Relaxed point defects in Ga2SeS2 (Imm2)

Each is one defect in a periodic cell, named by the atoms that it adds and removes. Nearby atoms may have rearranged, and its site needn't be the most stable one. Unless it was free, the lattice is the bulk crystal's, which may come from another functional.

One S vacancy (Ga20S19Se10, charge -2), loosely relaxed in r2SCAN:
49
Lattice="9.2596 -5.7288 2.7075 9.2596 5.7288 -2.7075 5.5558 5.7288 8.1225" pbc="T T T"
Se 9.325 5.757 -1.303
Ga 14.643 1.893 -0.08
Ga 7.337 1.831 0.031
Ga 11.038 1.888 -0.019
Ga 3.537 1.929 0.101
S 14.753 3.744 1.17
S 7.377 3.758 1.326
S 11.066 3.815 1.276
Se 7.446 -0.051 1.418
Se 3.744 -0.006 1.406
Se 14.851 0.044 1.365
Se 11.152 0.053 1.414
S 11.176 7.686 1.412
Ga 17.727 3.663 2.245
Ga 13.036 3.871 2.593
Ga 5.494 3.924 2.729
Ga 9.258 3.861 2.719
Ga 12.996 7.556 2.771
Ga 8.81 -3.615 2.992
Se 16.719 5.393 3.638
S 16.844 1.97 3.931
S 9.337 1.91 3.983
S 5.551 1.981 4.008
S 13.006 1.968 3.976
S 12.861 -1.902 4.127
Se 13.067 5.67 4.117
S 12.936 9.499 4.052
Se 9.343 5.676 4.175
Ga 14.936 1.935 5.287
Ga 7.457 1.75 5.361
Ga 18.551 1.786 5.445
Ga 11.177 1.897 5.445
Ga 14.78 9.635 5.446
Ga 10.859 -1.743 5.558
S 18.365 7.6 6.594
S 7.364 3.69 6.693
S 14.819 3.801 6.722
S 11.083 3.862 6.692
S 14.733 7.648 6.705
Se 14.962 0.109 6.76
S 18.481 3.723 6.784
S 11.003 7.672 6.79
Se 11.311 0.147 6.948
Ga 12.921 3.812 8.12
Ga 9.201 3.871 8.107
Ga 16.621 3.859 8.202
Ga 20.327 3.863 8.178
S 12.822 1.855 9.335
S 16.437 2.074 9.644

One Se vacancy (Ga20S20Se9, charge -2), relaxed in r2SCAN:
49
Lattice="9.2596 -5.7288 2.7075 9.2596 5.7288 -2.7075 5.5558 5.7288 8.1225" pbc="T T T"
Ga 3.652 1.877 -0.073
Ga 14.862 1.863 -0.081
Ga 7.448 1.791 -0.021
Ga 11.054 1.78 -0.023
S 11.067 7.674 1.206
Se 3.446 0.003 1.348
Se 15.087 -0.009 1.336
S 11.096 3.748 1.27
S 7.425 3.756 1.279
S 14.823 3.769 1.292
Se 7.295 -0.028 1.422
Se 11.246 -0.034 1.422
Ga 5.549 3.863 2.683
Ga 9.265 3.868 2.708
Ga 12.966 3.861 2.669
Ga 16.72 3.966 2.686
Ga 12.93 7.618 2.657
Ga 9.278 -4.279 3.193
S 12.951 -1.946 4.008
S 9.254 -1.747 4.002
S 5.554 1.921 3.961
S 9.267 1.913 3.966
S 12.966 1.936 3.99
S 16.669 1.98 3.967
Se 12.942 5.733 4.045
S 12.958 9.466 3.956
Se 9.271 5.753 4.079
Se 16.641 5.785 4.133
Ga 11.04 -1.771 5.401
Ga 7.404 1.909 5.421
Ga 11.093 1.888 5.412
Ga 14.824 1.88 5.408
Ga 18.525 1.883 5.375
Ga 14.808 10.004 5.763
S 7.42 3.793 6.664
S 11.112 3.822 6.704
S 14.812 3.798 6.726
S 18.516 3.798 6.697
S 14.806 7.528 6.719
S 11.118 7.661 6.712
S 18.501 7.668 6.711
Se 14.862 0.003 6.79
Se 11.187 0.058 6.846
Ga 20.424 3.841 8.045
Ga 9.208 3.855 8.058
Ga 12.956 3.807 8.17
Ga 16.672 3.809 8.161
S 12.985 1.927 9.416
S 16.655 1.925 9.402

One Ga vacancy (Ga19S20Se10, charge -3), relaxed in r2SCAN:
49
Lattice="9.2596 -5.7288 2.7075 9.2596 5.7288 -2.7075 5.5558 5.7288 8.1225" pbc="T T T"
Se 9.279 5.706 -1.238
Ga 3.605 1.88 -0.084
Ga 14.903 1.881 -0.091
Ga 7.418 1.84 -0.023
Ga 11.093 1.825 -0.034
S 7.392 3.779 1.296
S 11.124 3.761 1.294
S 14.827 3.776 1.313
S 11.11 7.678 1.289
Se 3.773 0.05 1.376
Se 7.437 0.004 1.398
Se 11.122 -0.005 1.395
Se 14.789 0.05 1.37
Ga 12.985 3.835 2.695
Ga 5.529 3.857 2.704
Ga 9.259 3.891 2.682
Ga 16.774 3.902 2.651
Ga 12.936 7.601 2.717
S 9.252 -2.066 4.001
S 12.948 -1.953 4.02
S 5.548 1.918 4.009
S 9.259 1.943 3.993
S 12.969 1.924 4.033
S 16.647 1.958 4.021
S 13.002 9.495 4.029
Se 9.26 5.74 4.098
Se 12.963 5.709 4.093
Se 16.653 5.742 4.107
Ga 10.99 -1.809 5.358
Ga 7.408 1.884 5.436
Ga 11.097 1.882 5.445
Ga 18.518 1.878 5.399
Ga 14.827 1.88 5.467
Ga 14.815 9.651 5.602
S 7.374 3.79 6.728
S 11.089 3.827 6.7
S 18.546 3.81 6.694
S 14.808 7.534 6.678
S 11.125 7.711 6.706
S 18.501 7.705 6.696
Se 11.163 0.018 6.828
Se 14.847 -0.017 6.83
S 14.817 3.79 6.757
Ga 9.218 3.912 8.117
Ga 20.408 3.911 8.11
Ga 12.929 3.785 8.2
Ga 16.707 3.777 8.192
S 12.972 1.933 9.417
S 16.663 1.916 9.401

One interstitial S atom (Ga20S21Se10, charge -2), loosely relaxed in r2SCAN:
51
Lattice="9.2596 -5.7288 2.7075 9.2596 5.7288 -2.7075 5.5558 5.7288 8.1225" pbc="T T T"
Se 9.293 5.793 -1.305
Ga 14.689 1.917 -0.219
Ga 3.745 1.787 -0.109
Ga 7.37 1.922 0.03
S 12.758 3.096 0.278
Ga 10.784 2.058 0.466
Se 3.727 -0.08 1.251
Se 14.846 0.099 1.299
S 11.115 7.606 1.347
Se 7.387 0.02 1.367
S 7.236 3.82 1.397
S 15.258 3.818 1.382
Se 11.052 -0.034 1.499
S 10.539 3.951 1.729
Ga 13.063 3.841 2.422
Ga 9.274 -3.808 2.686
Ga 12.97 7.524 2.745
Ga 5.431 3.814 2.764
Ga 16.862 3.841 2.86
Ga 8.862 3.925 3.091
S 12.984 -2.038 3.949
S 13.003 1.915 3.912
S 5.537 1.862 4.034
Se 12.945 5.611 4.016
S 13.023 9.481 4.022
S 9.363 -1.94 4.056
S 16.752 1.846 4.066
S 9.149 1.886 4.147
Se 16.643 5.662 4.298
Se 9.092 5.85 4.401
Ga 11.205 -1.952 5.382
Ga 14.809 1.821 5.369
Ga 11.18 1.859 5.386
Ga 18.542 1.817 5.526
Ga 14.869 9.625 5.471
Ga 7.341 1.747 5.566
S 18.965 7.36 5.965
S 11.259 3.883 6.523
S 11.165 7.697 6.64
Se 11.158 -0.078 6.728
S 7.405 3.75 6.719
S 14.868 3.785 6.659
S 18.556 3.828 6.704
Se 14.742 -0.014 6.828
S 14.826 7.707 6.812
Ga 9.42 3.72 8.008
Ga 13.012 3.882 8.066
Ga 16.682 3.939 8.106
Ga 20.409 3.94 8.109
S 13.061 1.971 9.361
S 16.676 1.994 9.39

One interstitial Se atom (Ga20S20Se11, charge -2), loosely relaxed in r2SCAN:
51
Lattice="9.2596 -5.7288 2.7075 9.2596 5.7288 -2.7075 5.5558 5.7288 8.1225" pbc="T T T"
Se 9.294 5.789 -1.306
Ga 14.693 1.851 -0.302
Ga 3.72 1.812 -0.135
Ga 7.332 1.921 0.016
Se 12.781 3.156 0.308
Ga 10.688 2.077 0.478
Se 3.73 -0.047 1.226
Se 14.855 0.093 1.272
Se 7.38 0.023 1.365
S 7.176 3.799 1.4
S 15.373 3.821 1.429
S 11.127 7.591 1.356
Se 11.047 -0.014 1.503
S 10.42 4.022 1.606
Ga 13.314 3.841 2.519
Ga 9.259 -3.803 2.7
Ga 12.986 7.508 2.747
Ga 5.4 3.787 2.78
Ga 16.93 3.851 2.94
Ga 8.847 3.924 3.061
S 12.969 -2.026 3.944
S 13.053 1.893 3.935
S 5.538 1.825 4.031
Se 12.892 5.601 4.034
S 13.021 9.476 4.004
S 9.385 -1.944 4.083
S 16.777 1.835 4.098
S 9.167 1.891 4.137
Se 16.615 5.688 4.335
Se 9.08 5.824 4.416
Ga 11.222 -1.965 5.401
Ga 14.837 1.795 5.41
Ga 11.198 1.862 5.381
Ga 14.857 9.622 5.463
Ga 7.355 1.741 5.558
Ga 18.563 1.794 5.553
S 18.923 7.373 5.92
S 11.261 3.888 6.513
S 11.138 7.69 6.618
Se 11.157 -0.075 6.728
S 7.397 3.75 6.704
S 14.871 3.784 6.656
S 18.554 3.821 6.706
S 14.78 7.692 6.78
Se 14.731 -0.044 6.854
Ga 9.41 3.749 7.983
Ga 13.008 3.901 8.052
Ga 20.413 3.928 8.096
Ga 16.673 3.959 8.11
S 13.058 1.986 9.348
S 16.648 2.011 9.382

One interstitial Ga atom (Ga21S20Se10, charge +3), loosely relaxed in r2SCAN:
51
Lattice="9.2596 -5.7288 2.7075 9.2596 5.7288 -2.7075 5.5558 5.7288 8.1225" pbc="T T T"
Se 9.057 5.727 -1.309
Ga 11.108 1.778 -0.062
Ga 3.708 1.984 -0.056
Ga 11.115 5.719 -0.115
Ga 7.387 1.852 0.026
Ga 14.83 1.85 0.019
S 7.395 3.811 1.291
S 11.112 3.793 1.296
S 14.836 3.801 1.3
S 11.112 7.649 1.292
Se 3.922 0.009 1.402
Se 7.36 -0.009 1.424
Se 11.122 0.009 1.437
Se 14.885 -0.015 1.416
Ga 9.239 -3.751 2.65
Ga 5.56 3.915 2.744
Ga 13.079 7.558 2.747
Ga 9.152 3.882 2.779
Ga 13.074 3.87 2.784
Ga 16.671 3.907 2.754
S 9.249 -1.903 4.004
S 12.978 -1.897 4.003
S 5.579 1.925 3.975
S 9.264 1.905 3.969
S 12.955 1.898 3.973
S 16.648 1.919 3.979
S 12.959 9.528 3.978
Se 9.321 5.733 4.159
Se 12.949 5.729 4.156
Se 16.678 5.765 4.153
Ga 11.113 -1.778 5.36
Ga 7.431 1.843 5.402
Ga 11.109 1.853 5.404
Ga 14.792 1.857 5.418
Ga 14.803 9.477 5.364
Ga 18.394 1.843 5.476
S 7.409 3.831 6.719
S 11.114 3.799 6.705
S 14.816 3.807 6.703
S 18.507 3.802 6.699
S 11.107 7.631 6.691
S 14.792 7.615 6.702
S 18.535 7.613 6.7
Se 11.129 0.004 6.837
Se 14.845 0.03 6.857
Ga 9.273 3.749 8.075
Ga 12.98 3.869 8.12
Ga 16.651 3.89 8.123
Ga 20.35 3.86 8.117
S 12.96 1.9 9.392
S 16.661 1.89 9.416

One interstitial Ga atom (Ga21S20Se10, charge +1), relaxed in r2SCAN:
51
Lattice="9.2596 -5.7288 2.7075 9.2596 5.7288 -2.7075 5.5558 5.7288 8.1225" pbc="T T T"
Ga 11.165 1.768 -0.007
Ga 3.707 1.868 0.022
Ga 7.405 1.861 0.027
Ga 14.84 1.86 -0.009
Ga 9.619 5.704 0.657
Se 18.133 0.043 0.999
S 14.871 3.793 1.299
S 11.143 7.814 1.333
Se 3.499 0.009 1.434
Se 7.302 0.016 1.431
Se 11.015 -0.042 1.434
Se 14.667 0.019 1.415
S 11.209 3.615 1.405
S 7.413 3.765 1.363
Ga 9.299 -3.686 2.551
Ga 16.694 3.877 2.733
Ga 13.003 7.523 2.718
Ga 13.086 3.811 2.772
Ga 5.545 3.858 2.77
Ga 9.273 3.873 2.805
S 9.293 -1.9 4.013
S 13.002 -1.911 4.003
S 5.567 1.878 3.991
S 9.284 1.894 4.005
S 12.981 1.877 4.039
S 16.664 1.944 4.041
S 12.942 9.451 3.998
Se 13.014 5.692 4.139
Se 16.72 5.722 4.147
Se 9.354 5.745 4.217
Ga 14.845 9.466 5.301
Ga 11.162 -1.732 5.402
Ga 7.429 1.805 5.401
Ga 11.111 1.911 5.449
Ga 14.794 1.827 5.477
Ga 18.506 1.872 5.499
S 7.432 3.768 6.668
S 14.807 3.8 6.702
S 18.523 3.836 6.713
S 11.075 3.875 6.698
S 18.545 7.647 6.686
S 11.114 7.653 6.727
S 14.833 7.667 6.742
Se 14.896 -0.021 6.888
Se 11.17 0.067 6.863
Ga 9.247 3.879 8.141
Ga 12.934 3.937 8.094
Ga 16.668 3.884 8.104
Ga 20.358 3.872 8.152
S 12.957 1.988 9.347
S 16.713 1.921 9.358
